Relaxed crystal structures

AgAl2Br8 (C2/m), relaxed in r2SCAN+rVV10:
{"group": "C2/m", "cell": {"a": 12.674, "b": 8, "c": 6.826, "beta": 90.96}, "sites": [["Ag", "2a", 0, 0, 0], ["Al", "4i", 0.2053, 0, 0.3363], ["Br", "4i", 0.1621, 0, 0.6604], ["Br", "4i", 0.3815, 0, 0.2968], ["Br", "8j", 0.1198, 0.2242, 0.1733]]}

NaAg2AlF6 (P21/c), relaxed in r2SCAN+rVV10:
{"group": "P2_1/n", "cell": {"a": 5.589, "b": 5.564, "c": 7.802, "beta": 89.64}, "sites": [["Al", "2a", 0, 0, 0], ["Na", "2d", 0, 0, 0.5], ["Ag", "4e", 0.5064, 0.9767, 0.2488], ["F", "4e", 0.0855, 0.0156, 0.223], ["F", "4e", 0.7552, 0.2038, 0.0432], ["F", "4e", 0.1956, 0.2512, 0.9525]]}

Ag4CuAl2F12 (P-1), relaxed in r2SCAN+rVV10:
{"group": "P-1", "cell": {"a": 5.28, "b": 5.54, "c": 9.277, "alpha": 105.74, "beta": 89.91, "gamma": 119.01}, "sites": [["Cu", "1a", 0, 0, 0], ["Al", "2i", 0.4253, 0.8477, 0.2516], ["Ag", "2i", 0.718, 0.4399, 0.1474], ["Ag", "2i", 0.1506, 0.2988, 0.4326], ["F", "2i", 0.2832, 0.4891, 0.114], ["F", "2i", 0.6958, 0.9809, 0.1192], ["F", "2i", 0.1669, 0.8924, 0.1359], ["F", "2i", 0.5562, 0.215, 0.3583], ["F", "2i", 0.1469, 0.6916, 0.3582], ["F", "2i", 0.6892, 0.8184, 0.351]]}

Ag2AlF5 (Immm), relaxed in r2SCAN+rVV10:
{"group": "Immm", "cell": {"a": 3.682, "b": 5.601, "c": 9.817}, "sites": [["Al", "2a", 0, 0, 0], ["F", "2b", 0.5, 0, 0], ["F", "8l", 0, 0.2258, 0.1292], ["Ag", "4i", 0, 0, 0.3536]]}

AgAl(AsO4)F (C2/c), relaxed in r2SCAN+rVV10:
{"group": "C2/c", "cell": {"a": 6.583, "b": 8.706, "c": 7, "beta": 115.1}, "sites": [["Ag", "4e", 0, 0.1627, 0.25], ["Al", "4b", 0.5, 0, 0.5], ["As", "4e", 0, 0.1914, 0.75], ["F", "4e", 0, 0.443, 0.25], ["O", "8f", 0.2023, 0.0745, 0.9158], ["O", "8f", 0.3966, 0.1982, 0.3885]]}

Ag5Al3F14 (P4/mnc), relaxed in r2SCAN+D4:
{"group": "P4/mnc", "cell": {"a": 6.973, "c": 11.22}, "sites": [["Ag", "2b", 0, 0, 0.5], ["Ag", "8g", 0.2869, 0.7869, 0.25], ["Al", "2a", 0, 0, 0], ["Al", "4c", 0, 0.5, 0], ["F", "4e", 0, 0, 0.1602], ["F", "8h", 0.0717, 0.249, 0], ["F", "16i", 0.1784, 0.5446, 0.1121]]}

Ag10GaAl5F28 (P4/m), relaxed in r2SCAN+rVV10:
{"group": "P4/m", "cell": {"a": 6.979, "c": 11.157}, "sites": [["Ga", "1a", 0, 0, 0], ["Al", "1d", 0.5, 0.5, 0.5], ["Al", "2e", 0, 0.5, 0], ["Al", "2f", 0, 0.5, 0.5], ["Ag", "1b", 0, 0, 0.5], ["Ag", "1c", 0.5, 0.5, 0], ["Ag", "8l", 0.2925, 0.7889, 0.2506], ["F", "2g", 0, 0, 0.1679], ["F", "2h", 0.5, 0.5, 0.339], ["F", "4j", 0.0872, 0.2556, 0], ["F", "4k", 0.5733, 0.2511, 0.5], ["F", "8l", 0.1763, 0.5524, 0.1127], ["F", "8l", 0.6779, 0.9535, 0.3876]]}

Ag10GaAl5F28 (P-1), relaxed in r2SCAN+rVV10:
{"group": "P-1", "cell": {"a": 7.051, "b": 7.005, "c": 10.986, "alpha": 88.85, "beta": 89.68, "gamma": 89.95}, "sites": [["Ga", "1a", 0, 0, 0], ["Al", "1h", 0.5, 0.5, 0.5], ["Al", "1c", 0, 0.5, 0], ["Al", "1d", 0.5, 0, 0], ["Al", "1g", 0, 0.5, 0.5], ["Al", "1f", 0.5, 0, 0.5], ["Ag", "1b", 0, 0, 0.5], ["Ag", "1e", 0.5, 0.5, 0], ["Ag", "2i", 0.2989, 0.8008, 0.2495], ["Ag", "2i", 0.2382, 0.3016, 0.2533], ["Ag", "2i", 0.7321, 0.21, 0.2476], ["Ag", "2i", 0.7949, 0.6957, 0.2507], ["F", "2i", -0.0081, 0.9747, 0.169], ["F", "2i", 0.084, 0.2553, 0.0208], ["F", "2i", 0.7446, 0.0838, 0.0004], ["F", "2i", 0.1334, 0.565, 0.1302], ["F", "2i", 0.2035, 0.5468, 0.9038], ["F", "2i", 0.4548, 0.1465, 0.1283], ["F", "2i", 0.4452, 0.1977, 0.8993], ["F", "2i", 0.4976, 0.5215, 0.3373], ["F", "2i", 0.5711, 0.2517, 0.486], ["F", "2i", 0.7483, 0.5695, 0.5006], ["F", "2i", 0.6482, 0.946, 0.3731], ["F", "2i", 0.048, 0.6958, 0.3968], ["F", "2i", 0.3025, 0.0433, 0.3998], ["F", "2i", 0.9618, 0.3453, 0.375]]}

K2Ag8MnAl5F28 (P4/m), relaxed in r2SCAN+rVV10:
{"group": "P4/m", "cell": {"a": 7.136, "c": 10.907}, "sites": [["K", "1a", 0, 0, 0], ["K", "1d", 0.5, 0.5, 0.5], ["Ag", "8l", 0.2136, 0.294, 0.2496], ["Mn", "1b", 0, 0, 0.5], ["Al", "1c", 0.5, 0.5, 0], ["Al", "2e", 0, 0.5, 0], ["Al", "2f", 0, 0.5, 0.5], ["F", "2g", 0, 0, 0.3327], ["F", "2h", 0.5, 0.5, 0.1641], ["F", "4j", 0.2517, 0.4338, 0], ["F", "4k", 0.09, 0.2625, 0.5], ["F", "8l", 0.0433, 0.6729, 0.1154], ["F", "8l", 0.1697, 0.5559, 0.3836]]}

K2Ag8MnAl5F28 (P2/m), relaxed in r2SCAN+rVV10:
{"group": "P2/m", "cell": {"a": 7.197, "b": 10.963, "c": 7.056, "beta": 91}, "sites": [["Al", "1a", 0, 0, 0], ["Al", "1h", 0.5, 0.5, 0.5], ["Mn", "1d", 0.5, 0, 0], ["Al", "1c", 0, 0, 0.5], ["Al", "1e", 0.5, 0.5, 0], ["Al", "1f", 0, 0.5, 0.5], ["K", "1b", 0, 0.5, 0], ["K", "1g", 0.5, 0, 0.5], ["Ag", "4o", 0.7853, 0.2529, 0.2926], ["Ag", "4o", 0.2765, 0.2473, 0.2084], ["F", "2i", 0, 0.1655, 0], ["F", "2l", 0.5, 0.3367, 0.5], ["F", "2m", 0.2307, 0, 0.092], ["F", "2m", 0.0808, 0, 0.7518], ["F", "2n", 0.252, 0.5, 0.5652], ["F", "2n", 0.567, 0.5, 0.7495], ["F", "4o", 0.5487, 0.1206, 0.1804], ["F", "4o", 0.17, 0.115, 0.4534], ["F", "4o", 0.9592, 0.3853, 0.6741], ["F", "4o", 0.6723, 0.3851, 0.0448]]}

K2Ag8MnAl5F28 (P2), relaxed in r2SCAN+rVV10:
{"group": "P2", "cell": {"a": 7.124, "b": 11.252, "c": 6.975, "beta": 92.53}, "sites": [["Al", "1a", 0, 0, 0], ["Mn", "1c", 0.5, -0.0026, 0], ["Al", "1b", 0, 0.001, 0.5], ["Ag", "1d", 0.5, -0.0055, 0.5], ["Al", "1d", 0.5, 0.5072, 0.5], ["Al", "1c", 0.5, 0.5076, 0], ["Al", "1b", 0, 0.5051, 0.5], ["Ag", "1a", 0, 0.5122, 0], ["K", "2e", 0.286, 0.2533, 0.2112], ["Ag", "2e", 0.7924, 0.2533, 0.2905], ["Ag", "2e", 0.7874, 0.7507, 0.2956], ["Ag", "2e", 0.2742, 0.7547, 0.2105], ["F", "1a", 0, 0.1611, 0], ["F", "1a", 0, 0.8383, 0], ["F", "1d", 0.5, 0.348, 0.5], ["F", "1d", 0.5, 0.6665, 0.5], ["F", "2e", 0.2336, 0.0008, 0.0976], ["F", "2e", 0.0799, -0.001, 0.7539], ["F", "2e", 0.2533, 0.5069, 0.5635], ["F", "2e", 0.5748, 0.5067, 0.7518], ["F", "2e", 0.5621, 0.1129, 0.1841], ["F", "2e", 0.5474, 0.8813, 0.1874], ["F", "2e", 0.1742, 0.1124, 0.4627], ["F", "2e", 0.1742, 0.8894, 0.4555], ["F", "2e", 0.9676, 0.3946, 0.6799], ["F", "2e", 0.9624, 0.6162, 0.6794], ["F", "2e", 0.673, 0.3967, 0.0609], ["F", "2e", 0.6755, 0.6198, 0.0478]]}
